Relaxed surfaces of In5Te2La2 (I4/mmm)

Miller indices refer to the conventional cell with roughly a = 4.5 Å, c = 26.8 Å. A slab's termination, or an adsorbate's site, needn't be the most stable one. Unless it was free, the lattice is the bulk crystal's, which may come from another functional.

A (001) slab (5 In, 2 La and 2 Te atoms), relaxed in RPBE:
9
Lattice="4.6167 0 0 0 4.6167 0 0 0 26.3199" pbc="T T F"
Te 0 0 7.697
La 2.308 2.308 8.445
In 2.308 0 11.106
In 0 2.308 11.106
In 0 0 13.16
In 2.308 0 15.214
In 0 2.308 15.214
La 2.308 2.308 17.874
Te 0 0 18.623

A (001) slab with H added as an adsorbate (1 H, 10 In, 4 La and 4 Te atoms), relaxed in RPBE with the first 10 atoms held:
19
Lattice="4.6167 4.6167 0 -4.6167 4.6167 0 0 0 26.3199" pbc="T T F"
Te 0 0 6.447
Te 0 4.617 6.447
La -2.308 2.308 7.195
La 2.308 2.308 7.195
In 0 2.308 9.856
In -2.308 4.617 9.856
In 2.308 4.617 9.856
In 0 6.925 9.856
In 0 0 11.91
In 0 4.617 11.91
In 0 2.325 14
In -2.294 4.618 13.998
In 2.294 4.618 13.998
In 0 6.911 13.997
La -2.302 6.928 16.597
La 2.302 6.928 16.597
Te 0 0.013 17.444
Te 0 4.615 17.528
H 0 4.575 19.243

A (001) slab with H added as an adsorbate (1 H, 10 In, 4 La and 4 Te atoms), relaxed in RPBE with the first 10 atoms held:
19
Lattice="4.6167 4.6167 0 -4.6167 4.6167 0 0 0 26.3199" pbc="T T F"
Te 0 0 6.447
Te 0 4.617 6.447
La -2.308 2.308 7.195
La 2.308 2.308 7.195
In 0 2.308 9.856
In -2.308 4.617 9.856
In 2.308 4.617 9.856
In 0 6.925 9.856
In 0 0 11.91
In 0 4.617 11.91
In 0.002 2.306 13.999
In -2.31 4.619 13.999
In 2.306 4.609 14.001
In -0.008 6.923 14.001
La 2.308 6.924 16.692
La 2.309 2.309 16.961
Te 0.002 0.002 17.319
Te -0.001 4.616 17.319
H 2.334 2.334 19.051

A (001) slab with H added as an adsorbate (1 H, 10 In, 4 La and 4 Te atoms), relaxed in RPBE with the first 10 atoms held:
19
Lattice="4.6167 4.6167 0 -4.6167 4.6167 0 0 0 26.3199" pbc="T T F"
Te 0 0 6.447
Te 0 4.617 6.447
La -2.308 2.308 7.195
La 2.308 2.308 7.195
In 0 2.308 9.856
In -2.308 4.617 9.856
In 2.308 4.617 9.856
In 0 6.925 9.856
In 0 0 11.91
In 0 4.617 11.91
In 0 2.308 13.847
In -2.307 4.618 14.017
In 2.307 4.618 14.017
In 0 6.927 14.055
H 0 2.323 15.851
La -2.167 2.318 16.766
La 2.167 2.318 16.766
Te 0 4.75 17.596
Te 0 9.122 17.59

A (001) slab with CO added as an adsorbate (1 C, 10 In, 4 La, 1 O and 4 Te atoms), relaxed in RPBE with the first 10 atoms held:
20
Lattice="4.6167 4.6167 0 -4.6167 4.6167 0 0 0 26.3199" pbc="T T F"
Te 0 0 6.447
Te 0 4.617 6.447
La -2.308 2.308 7.195
La 2.308 2.308 7.195
In 0 2.308 9.856
In -2.308 4.617 9.856
In 2.308 4.617 9.856
In 0 6.925 9.856
In 0 0 11.91
In 0 4.617 11.91
In 0 2.308 13.969
In -2.308 4.622 13.969
In 2.309 4.611 13.97
In 0 6.925 13.969
La -2.308 2.308 16.625
La -2.307 6.925 16.687
Te 0.002 0.001 17.393
Te 0.001 4.616 17.393
C 2.3 2.316 19.518
O 2.295 2.32 20.659

A (001) slab with CO added as an adsorbate (1 C, 10 In, 4 La, 1 O and 4 Te atoms), relaxed in RPBE with the first 10 atoms held:
20
Lattice="4.6167 4.6167 0 -4.6167 4.6167 0 0 0 26.3199" pbc="T T F"
Te 0 0 6.447
Te 0 4.617 6.447
La -2.308 2.308 7.195
La 2.308 2.308 7.195
In 0 2.308 9.856
In -2.308 4.617 9.856
In 2.308 4.617 9.856
In 0 6.925 9.856
In 0 0 11.91
In 0 4.617 11.91
In -0.001 2.309 13.972
In -2.31 4.619 13.972
In 2.307 4.616 13.972
In -0.004 6.925 13.972
La 2.303 6.926 16.637
La 2.303 2.309 16.654
Te -0.006 4.618 17.381
Te 4.611 4.617 17.381
O 2.212 2.315 20.561
C 2.098 2.321 21.695
